Relaxed structures: Pmn21 Te2SO7(010) on P63mc CdSe(10-10)

3 cells of Te2SO7(010) on 4 of CdSe(10-10), with [100] along [1-210]; the film is strained by +2.2% and −1.9% in the plane and +0.1% along its normal. The learned potential PET-MAD placed the film on the substrate, for up to three pairs of terminations. DFT then relaxed up to 6 Å on each side of the interface, with the rest of the substrate held and the rest of the film rigid, and the same atoms of each slab alone.

The strained slab of Pmn21 Te2SO7(010) alone (126 O, 18 S and 36 Te atoms), relaxed in r2SCAN+rVV10:
180
Lattice="8.6569 0 0 0 14.0974 0 0 0 36" pbc="T T F"
O 0.048 2.373 6.58
O 0.049 7.074 6.58
O 0.05 11.775 6.577
S 0.05 3.032 7.835
S 0.046 7.73 7.837
S 0.05 12.432 7.833
O 1.267 3.901 8.027
O 7.489 3.902 8.02
O 1.264 8.598 8.025
O 7.487 8.601 8.023
O 1.266 13.302 8.023
O 7.491 13.303 8.018
O 0.049 2.055 9.008
O 0.045 6.753 9.009
O 0.048 11.454 9.005
Te 1.77 0.444 9.771
Te 6.984 0.454 9.756
Te 1.768 5.142 9.773
Te 6.984 5.149 9.758
Te 1.768 9.838 9.773
Te 6.985 9.85 9.76
O 2.505 3.51 10.415
O 6.234 3.519 10.4
O 0.044 4.592 10.411
O 2.508 8.207 10.417
O 6.234 8.22 10.402
O 0.044 9.29 10.413
O 2.506 12.909 10.416
O 6.236 12.922 10.402
O 0.044 13.995 10.412
O 1.961 1.147 11.642
O 6.798 1.154 11.628
O 1.964 5.846 11.644
O 6.793 5.856 11.628
O 1.962 10.543 11.644
O 6.795 10.554 11.631
O 4.379 2.259 11.734
O 4.378 6.956 11.735
O 4.379 11.655 11.736
Te 2.618 2.802 12.289
Te 6.142 2.813 12.271
Te 2.617 7.502 12.291
Te 6.141 7.514 12.273
Te 2.617 12.2 12.29
Te 6.141 12.214 12.273
O 0.046 2.627 13.332
O 0.045 7.329 13.331
O 0.046 12.028 13.33
O 4.401 4.432 13.355
O 4.401 9.131 13.355
O 4.401 13.83 13.355
O 3.154 1.617 14.177
O 5.592 1.653 14.191
O 3.154 6.316 14.177
O 5.592 6.352 14.191
O 3.154 11.015 14.177
O 5.592 11.051 14.191
S 4.386 0.799 14.365
S 4.386 5.498 14.365
S 4.386 10.197 14.365
S 0.048 3.15 14.702
S 0.048 7.849 14.702
S 0.048 12.548 14.702
O 1.256 4.004 14.863
O 7.47 3.966 14.875
O 1.256 8.703 14.863
O 7.47 8.665 14.875
O 1.256 13.402 14.863
O 7.47 13.364 14.875
O 4.377 0.27 15.732
O 0.056 2.067 15.694
O 4.377 4.969 15.732
O 0.056 6.766 15.694
O 4.377 9.668 15.732
O 0.056 11.465 15.694
Te 6.926 0.43 16.73
Te 6.926 5.129 16.73
Te 6.926 9.829 16.73
Te 1.817 0.453 16.785
Te 1.817 5.152 16.785
Te 1.817 9.851 16.785
O 6.291 3.42 17.329
O 0.024 4.638 17.317
O 6.291 8.119 17.329
O 0.024 9.337 17.317
O 6.291 12.818 17.329
O 0.024 14.036 17.317
O 2.332 3.418 17.378
O 2.332 8.117 17.378
O 2.332 12.816 17.378
O 6.661 1.07 18.614
O 6.661 5.769 18.614
O 6.661 10.468 18.614
O 1.971 1.073 18.662
O 4.348 2.29 18.675
O 1.971 5.772 18.662
O 4.348 6.989 18.675
O 1.971 10.471 18.662
O 4.348 11.689 18.675
Te 6.141 2.803 19.207
Te 6.141 7.502 19.207
Te 6.141 12.201 19.207
Te 2.596 2.783 19.265
Te 2.596 7.482 19.265
Te 2.596 12.181 19.265
O 0.03 2.614 20.28
O 4.401 4.432 20.296
O 0.03 7.313 20.28
O 4.401 9.131 20.296
O 0.03 12.012 20.28
O 4.401 13.83 20.296
O 3.154 1.617 21.118
O 5.592 1.653 21.132
O 3.154 6.316 21.118
O 5.592 6.352 21.132
O 3.154 11.015 21.118
O 5.592 11.051 21.132
S 4.386 0.799 21.306
S 4.386 5.498 21.306
S 4.386 10.197 21.306
S 0.048 3.15 21.643
S 0.048 7.849 21.643
S 0.048 12.548 21.643
O 1.256 4.004 21.805
O 7.47 3.966 21.816
O 1.256 8.703 21.805
O 7.47 8.665 21.816
O 1.256 13.402 21.805
O 7.47 13.364 21.816
O 0.056 2.067 22.636
O 0.056 6.766 22.636
O 0.056 11.465 22.636
O 4.377 0.27 22.673
O 4.377 4.969 22.673
O 4.377 9.668 22.673
Te 6.928 0.436 23.707
Te 1.807 0.461 23.733
Te 6.928 5.135 23.707
Te 1.807 5.16 23.733
Te 6.928 9.834 23.707
Te 1.807 9.86 23.733
O 6.276 3.474 24.349
O 0.042 4.578 24.26
O 6.276 8.173 24.349
O 0.042 9.277 24.26
O 6.276 12.872 24.349
O 0.042 13.976 24.26
O 2.469 3.502 24.374
O 2.469 8.201 24.374
O 2.469 12.9 24.374
O 6.821 1.133 25.598
O 1.887 1.163 25.615
O 4.362 2.234 25.607
O 6.821 5.833 25.598
O 1.887 5.862 25.615
O 4.362 6.933 25.607
O 6.821 10.532 25.598
O 1.887 10.561 25.615
O 4.362 11.632 25.607
Te 6.1 2.779 26.243
Te 6.1 7.478 26.243
Te 6.1 12.178 26.243
Te 2.641 2.798 26.264
Te 2.641 7.497 26.264
Te 2.641 12.196 26.264
O 4.368 4.398 27.061
O 4.368 9.097 27.061
O 4.368 13.796 27.061
O 3.149 1.563 28.004
O 5.591 1.563 27.997
O 3.149 6.263 28.004
O 5.591 6.262 27.997
O 3.149 10.962 28.004
O 5.591 10.961 27.997
S 4.37 0.696 28.201
S 4.37 5.395 28.201
S 4.37 10.094 28.201
O 4.373 0.086 29.48
O 4.373 4.786 29.48
O 4.373 9.485 29.48
